Relaxed structures: P-4m2 Ga2AsP(100) [zincblende (110)] on Pn-3m Ag2O(110)

3 cells of Ga2AsP(100) on 2 of Ag2O(110), with [011] along [1-10]; the film is strained by −1.3% and −1.8% in the plane and +1.1% along its normal. The learned potential PET-MAD placed the film on the substrate, for up to three pairs of terminations. DFT then relaxed up to 6 Å on each side of the interface, with the rest of the substrate held and the rest of the film rigid, and the same atoms of each slab alone.

The interface (56 Ag, 18 As, 36 Ga, 28 O and 18 P atoms), relaxed in r2SCAN+rVV10:
156
Lattice="0 6.6872 0 -9.4571 0 0 0 0 60.48" pbc="T T F"
Ag -7.308 0.013 7.815
Ag -2.579 0.013 7.815
O -9.364 0.017 8.483
O -4.635 0.017 8.483
O -6.927 3.36 8.571
O -2.198 3.36 8.571
Ag -5.596 4.883 8.748
Ag -0.867 4.883 8.748
Ag -5.609 1.828 8.76
Ag -0.881 1.828 8.76
Ag -8.107 3.36 10.23
Ag -3.379 3.36 10.23
Ag -8.45 0.007 10.394
Ag -3.721 0.007 10.394
Ag -5.864 1.687 11.932
Ag -1.135 1.687 11.932
O -9.372 3.356 11.877
O -4.643 3.356 11.877
Ag -5.866 5.024 11.939
Ag -1.137 5.024 11.939
O -7.077 0.013 11.961
O -2.348 0.013 11.961
Ag -8.275 0 13.613
Ag -3.546 0 13.613
Ag -8.275 3.344 13.613
Ag -3.546 3.344 13.613
O -4.729 0 15.285
O 0 0 15.285
Ag -5.911 1.672 15.285
Ag -1.182 1.672 15.285
O -7.093 3.344 15.285
O -2.364 3.344 15.285
Ag -5.911 5.015 15.285
Ag -1.182 5.015 15.285
Ag -8.275 0 16.957
Ag -3.546 0 16.957
Ag -8.275 3.344 16.957
Ag -3.546 3.344 16.957
O -7.093 0 18.629
O -2.364 0 18.629
Ag -5.911 1.672 18.629
Ag -1.182 1.672 18.629
O -4.729 3.344 18.629
O 0 3.344 18.629
Ag -5.911 5.015 18.629
Ag -1.182 5.015 18.629
Ag -8.275 0 20.301
Ag -3.546 0 20.301
Ag -8.275 3.344 20.301
Ag -3.546 3.344 20.301
O -4.729 0 21.972
O 0 0 21.972
Ag -5.911 1.672 21.972
Ag -1.182 1.672 21.972
O -7.093 3.344 21.972
O -2.364 3.344 21.972
Ag -5.911 5.015 21.972
Ag -1.182 5.015 21.972
Ag -8.275 0 23.644
Ag -3.546 0 23.644
Ag -8.275 3.344 23.644
Ag -3.546 3.344 23.644
O -6.684 6.58 25.021
Ag -1.306 1.944 25.098
Ag -1.266 5.287 25.088
Ag -5.555 1.626 25.233
O -0.005 3.662 25.26
O -2.549 0.221 25.399
Ag -5.643 4.872 25.467
O -4.343 3.273 25.618
Ag -8.151 0.473 26.359
Ag -2.709 3.616 27.049
Ag -3.729 0.231 27.139
Ag -8.486 3.417 27.126
O -0.363 1.286 27.202
Ag -1.018 6.052 27.808
Ag -5.503 2.525 27.947
Ag -6.674 5.29 28.164
O -4.912 0.165 28.874
O -7.683 2.576 28.882
O -1.771 4.428 28.996
Ag -1.158 2.24 29.126
Ag -4.152 4.681 29.224
Ag -8.232 0.522 29.269
Ga -4.334 0.806 30.547
Ga -7.413 3.165 30.624
P -2.017 0.694 30.702
P -5.093 3.015 30.672
Ga -1.211 5.173 30.65
P -8.323 5.293 30.655
As -8.329 1.908 32.546
As -5.181 6.341 32.548
As -2.003 4.038 32.631
Ga -7.583 6.302 32.64
Ga -1.287 1.743 32.651
Ga -4.39 4.07 32.668
P -2.022 0.724 34.627
Ga -4.371 0.767 34.555
Ga -7.529 3.007 34.561
P -5.18 2.976 34.599
P -8.316 5.221 34.602
Ga -1.2 5.219 34.584
Ga -1.261 1.813 36.561
As -8.317 1.869 36.563
Ga -4.414 4.042 36.561
As -2.012 4.098 36.563
Ga -7.566 6.271 36.561
As -5.165 6.327 36.563
Ga -4.367 0.783 38.539
P -2.018 0.758 38.538
Ga -7.519 3.012 38.539
P -5.171 2.987 38.538
P -8.323 5.216 38.538
Ga -1.215 5.241 38.539
Ga -1.261 1.813 40.515
As -8.317 1.869 40.516
Ga -4.414 4.042 40.515
As -2.012 4.098 40.516
Ga -7.566 6.271 40.515
As -5.165 6.327 40.516
Ga -4.367 0.783 42.493
P -2.018 0.758 42.492
Ga -7.519 3.012 42.493
P -5.171 2.987 42.492
P -8.323 5.216 42.492
Ga -1.215 5.241 42.493
Ga -1.261 1.813 44.469
As -8.317 1.869 44.47
Ga -4.414 4.042 44.469
As -2.012 4.098 44.47
Ga -7.566 6.271 44.469
As -5.165 6.327 44.47
Ga -4.367 0.783 46.447
P -2.018 0.758 46.446
Ga -7.519 3.012 46.447
P -5.171 2.987 46.446
P -8.323 5.216 46.446
Ga -1.215 5.241 46.447
Ga -1.249 1.842 48.387
Ga -4.401 4.071 48.387
Ga -7.553 6.3 48.387
As -8.297 1.904 48.455
As -1.993 4.133 48.455
As -5.145 6.362 48.455
P -2.009 0.764 50.352
P -5.162 2.993 50.352
P -8.314 5.222 50.352
Ga -4.361 0.782 50.515
Ga -7.514 3.011 50.515
Ga -1.209 5.24 50.515
Ga -1.016 2.171 51.917
Ga -4.168 4.4 51.917
Ga -7.321 6.629 51.917
As -8.211 2.026 52.668
As -1.906 4.255 52.668
As -5.058 6.484 52.668

The strained slab of P-4m2 Ga2AsP(100) [zincblende (110)] alone (18 As, 36 Ga and 18 P atoms), relaxed in r2SCAN+rVV10:
72
Lattice="0 6.6872 0 -9.4571 0 0 0 0 35.84" pbc="T T F"
P -1.894 0.906 6.811
P -5.046 3.135 6.811
P -8.198 5.364 6.811
Ga -4.131 1.084 7.365
Ga -7.284 3.313 7.365
Ga -0.979 5.542 7.365
Ga -1.262 1.799 8.915
Ga -4.414 4.028 8.915
Ga -7.566 6.257 8.915
As -8.311 1.861 8.967
As -2.006 4.09 8.967
As -5.158 6.319 8.967
P -1.993 0.764 10.934
P -5.146 2.993 10.934
P -8.298 5.222 10.934
Ga -4.344 0.783 10.954
Ga -7.497 3.012 10.954
Ga -1.192 5.241 10.954
Ga -1.25 1.812 12.917
As -8.305 1.868 12.919
Ga -4.402 4.042 12.917
As -2.001 4.097 12.919
Ga -7.554 6.271 12.917
As -5.153 6.326 12.919
Ga -4.355 0.782 14.896
P -2.007 0.757 14.895
Ga -7.508 3.012 14.896
P -5.159 2.986 14.895
P -8.311 5.215 14.895
Ga -1.203 5.241 14.896
Ga -1.25 1.812 16.871
As -8.305 1.868 16.873
Ga -4.402 4.042 16.871
As -2.001 4.097 16.873
Ga -7.554 6.271 16.871
As -5.153 6.326 16.873
Ga -4.355 0.782 18.85
P -2.007 0.757 18.848
Ga -7.508 3.012 18.85
P -5.159 2.986 18.848
P -8.311 5.215 18.848
Ga -1.203 5.241 18.85
Ga -1.25 1.812 20.825
As -8.305 1.868 20.827
Ga -4.402 4.042 20.825
As -2.001 4.097 20.827
Ga -7.554 6.271 20.825
As -5.153 6.326 20.827
Ga -4.355 0.782 22.803
P -2.007 0.757 22.802
Ga -7.508 3.012 22.803
P -5.159 2.986 22.802
P -8.311 5.215 22.802
Ga -1.203 5.241 22.803
Ga -1.237 1.841 24.744
Ga -4.389 4.07 24.744
Ga -7.542 6.299 24.744
As -8.286 1.903 24.811
As -1.981 4.133 24.811
As -5.133 6.362 24.811
P -1.998 0.763 26.709
P -5.15 2.993 26.709
P -8.302 5.222 26.709
Ga -4.35 0.781 26.872
Ga -7.502 3.01 26.872
Ga -1.197 5.239 26.872
Ga -1.004 2.17 28.273
Ga -4.156 4.399 28.273
Ga -7.309 6.628 28.273
As -8.199 2.026 29.025
As -1.894 4.255 29.025
As -5.047 6.484 29.025

The interface (56 Ag, 18 As, 36 Ga, 28 O and 18 P atoms), relaxed in r2SCAN+rVV10:
156
Lattice="0 6.6872 0 -9.4571 0 0 0 0 60.48" pbc="T T F"
Ag -7.308 0.013 7.815
Ag -2.579 0.013 7.815
O -9.364 0.017 8.484
O -4.635 0.017 8.484
O -6.927 3.36 8.571
O -2.198 3.36 8.571
Ag -5.596 4.883 8.749
Ag -0.867 4.883 8.749
Ag -5.609 1.828 8.761
Ag -0.881 1.828 8.761
Ag -8.107 3.36 10.23
Ag -3.379 3.36 10.23
Ag -8.45 0.007 10.395
Ag -3.721 0.007 10.395
Ag -5.864 1.687 11.933
Ag -1.135 1.687 11.933
O -9.372 3.356 11.877
O -4.643 3.356 11.877
Ag -5.866 5.024 11.939
Ag -1.137 5.024 11.939
O -7.077 0.013 11.962
O -2.348 0.013 11.962
Ag -8.275 0 13.614
Ag -3.546 0 13.614
Ag -8.275 3.344 13.614
Ag -3.546 3.344 13.614
O -4.729 0 15.286
O 0 0 15.286
Ag -5.911 1.672 15.286
Ag -1.182 1.672 15.286
O -7.093 3.344 15.286
O -2.364 3.344 15.286
Ag -5.911 5.015 15.286
Ag -1.182 5.015 15.286
Ag -8.275 0 16.958
Ag -3.546 0 16.958
Ag -8.275 3.344 16.958
Ag -3.546 3.344 16.958
O -7.093 0 18.63
O -2.364 0 18.63
Ag -5.911 1.672 18.63
Ag -1.182 1.672 18.63
O -4.729 3.344 18.63
O 0 3.344 18.63
Ag -5.911 5.015 18.63
Ag -1.182 5.015 18.63
Ag -8.275 0 20.301
Ag -3.546 0 20.301
Ag -8.275 3.344 20.301
Ag -3.546 3.344 20.301
O -4.729 0 21.973
O 0 0 21.973
Ag -5.911 1.672 21.973
Ag -1.182 1.672 21.973
O -7.093 3.344 21.973
O -2.364 3.344 21.973
Ag -5.911 5.015 21.973
Ag -1.182 5.015 21.973
Ag -8.275 0 23.645
Ag -3.546 0 23.645
Ag -8.275 3.344 23.645
Ag -3.546 3.344 23.645
Ag -1.161 1.817 25.105
Ag -1.131 5.15 25.097
O -6.866 6.606 25.186
O -2.423 0.105 25.316
Ag -5.683 1.593 25.299
O -9.322 3.512 25.385
O -4.536 3.284 25.485
Ag -5.834 4.877 25.539
Ag -8.412 0.402 26.461
Ag -2.779 3.462 26.771
Ag -3.461 0.344 27.157
Ag -8.141 3.505 27.214
O -0.681 0.968 27.433
Ag -1.049 5.504 27.849
Ag -5.317 2.597 28.013
Ag -6.444 5.568 28.374
Ag -1.063 2.611 28.674
O -4.551 0.294 28.984
O -7.452 2.466 28.994
Ag -3.825 4.782 29.018
Ag -8.527 0.508 29.229
O -1.623 4.375 29.638
Ga -3.886 0.86 30.645
As -1.476 0.878 30.712
Ga -7.079 3.046 30.711
As -4.678 3.125 30.719
As -7.821 5.322 30.738
Ga -0.77 5.264 31.009
P -7.87 1.983 32.695
Ga -0.765 1.97 32.725
Ga -3.892 4.272 32.721
Ga -7.018 6.483 32.694
P -4.676 6.478 32.66
P -1.567 4.165 32.887
Ga -3.951 0.814 34.676
As -1.55 0.859 34.724
Ga -7.113 3.04 34.68
As -4.711 3.101 34.69
As -7.825 5.339 34.687
Ga -0.766 5.287 34.759
P -7.852 1.986 36.677
Ga -0.744 2.012 36.679
Ga -3.896 4.241 36.679
P -1.547 4.215 36.677
P -4.7 6.444 36.677
Ga -7.048 6.47 36.679
Ga -3.943 0.813 38.654
As -1.542 0.868 38.656
Ga -7.095 3.042 38.654
As -4.694 3.097 38.656
As -7.846 5.326 38.656
Ga -0.79 5.271 38.654
P -7.852 1.986 40.631
Ga -0.744 2.012 40.633
Ga -3.896 4.241 40.633
P -1.547 4.215 40.631
P -4.7 6.444 40.631
Ga -7.048 6.47 40.633
Ga -3.943 0.813 42.608
As -1.542 0.868 42.61
Ga -7.095 3.042 42.608
As -4.694 3.097 42.61
As -7.846 5.326 42.61
Ga -0.79 5.271 42.608
P -7.852 1.986 44.585
Ga -0.744 2.012 44.586
Ga -3.896 4.241 44.586
P -1.547 4.215 44.585
P -4.7 6.444 44.585
Ga -7.048 6.47 44.586
Ga -3.943 0.813 46.562
As -1.542 0.868 46.564
Ga -7.095 3.042 46.562
As -4.694 3.097 46.564
As -7.846 5.326 46.564
Ga -0.79 5.271 46.562
P -7.834 1.995 48.545
Ga -0.729 2.012 48.526
Ga -3.881 4.241 48.526
P -1.529 4.224 48.545
Ga -7.033 6.47 48.526
P -4.681 6.453 48.545
As -1.542 0.866 50.511
As -4.694 3.095 50.511
As -7.847 5.324 50.511
Ga -3.947 0.81 50.566
Ga -7.099 3.039 50.566
Ga -0.795 5.268 50.566
Ga -6.823 0.081 52.117
Ga -0.518 2.31 52.117
Ga -3.671 4.539 52.117
P -7.737 2.133 52.666
P -1.432 4.362 52.666
P -4.585 6.591 52.666

The strained slab of P-4m2 Ga2AsP(100) [zincblende (110)] alone (18 As, 36 Ga and 18 P atoms), relaxed in r2SCAN+rVV10:
72
Lattice="0 6.6872 0 -9.4571 0 0 0 0 35.84" pbc="T T F"
As -1.436 1 6.816
As -4.589 3.229 6.816
As -7.742 5.459 6.816
Ga -3.699 1.143 7.565
Ga -6.852 3.374 7.565
Ga -0.548 5.602 7.566
Ga -0.741 1.983 8.968
Ga -3.894 4.212 8.969
Ga -7.045 6.442 8.969
P -7.846 1.967 9.128
P -1.542 4.194 9.128
P -4.693 6.424 9.127
As -1.525 0.875 11.028
As -4.678 3.105 11.028
As -7.831 5.335 11.028
Ga -3.934 0.813 11.094
Ga -7.087 3.042 11.095
Ga -0.782 5.27 11.094
P -7.856 1.958 13.036
Ga -0.747 1.983 13.037
Ga -3.9 4.212 13.037
P -1.551 4.187 13.036
Ga -7.052 6.441 13.037
P -4.703 6.416 13.036
Ga -3.946 0.784 15.013
As -1.545 0.84 15.015
Ga -7.099 3.013 15.013
As -4.697 3.069 15.015
Ga -0.794 5.242 15.013
As -7.85 5.298 15.015
P -7.856 1.958 16.99
Ga -0.747 1.983 16.991
Ga -3.9 4.212 16.991
P -1.551 4.187 16.99
Ga -7.052 6.441 16.991
P -4.703 6.416 16.99
Ga -3.946 0.784 18.967
As -1.545 0.84 18.968
Ga -7.099 3.013 18.967
As -4.697 3.069 18.968
Ga -0.794 5.242 18.967
As -7.85 5.298 18.968
P -7.856 1.958 20.944
Ga -0.747 1.983 20.945
Ga -3.9 4.212 20.945
P -1.551 4.187 20.944
Ga -7.052 6.441 20.945
P -4.703 6.416 20.944
Ga -3.946 0.784 22.921
As -1.545 0.84 22.922
Ga -7.099 3.013 22.921
As -4.697 3.069 22.922
Ga -0.794 5.242 22.921
As -7.85 5.298 22.922
P -7.837 1.967 24.904
Ga -0.732 1.983 24.885
Ga -3.885 4.213 24.885
P -1.532 4.196 24.904
Ga -7.037 6.441 24.885
P -4.685 6.425 24.904
Ga -3.95 0.782 26.925
As -1.546 0.837 26.87
Ga -7.103 3.011 26.925
As -4.698 3.066 26.87
Ga -0.798 5.24 26.925
As -7.85 5.295 26.87
Ga -6.827 0.053 28.476
Ga -0.522 2.282 28.476
Ga -3.674 4.511 28.476
P -7.74 2.104 29.024
P -1.436 4.334 29.024
P -4.588 6.563 29.024
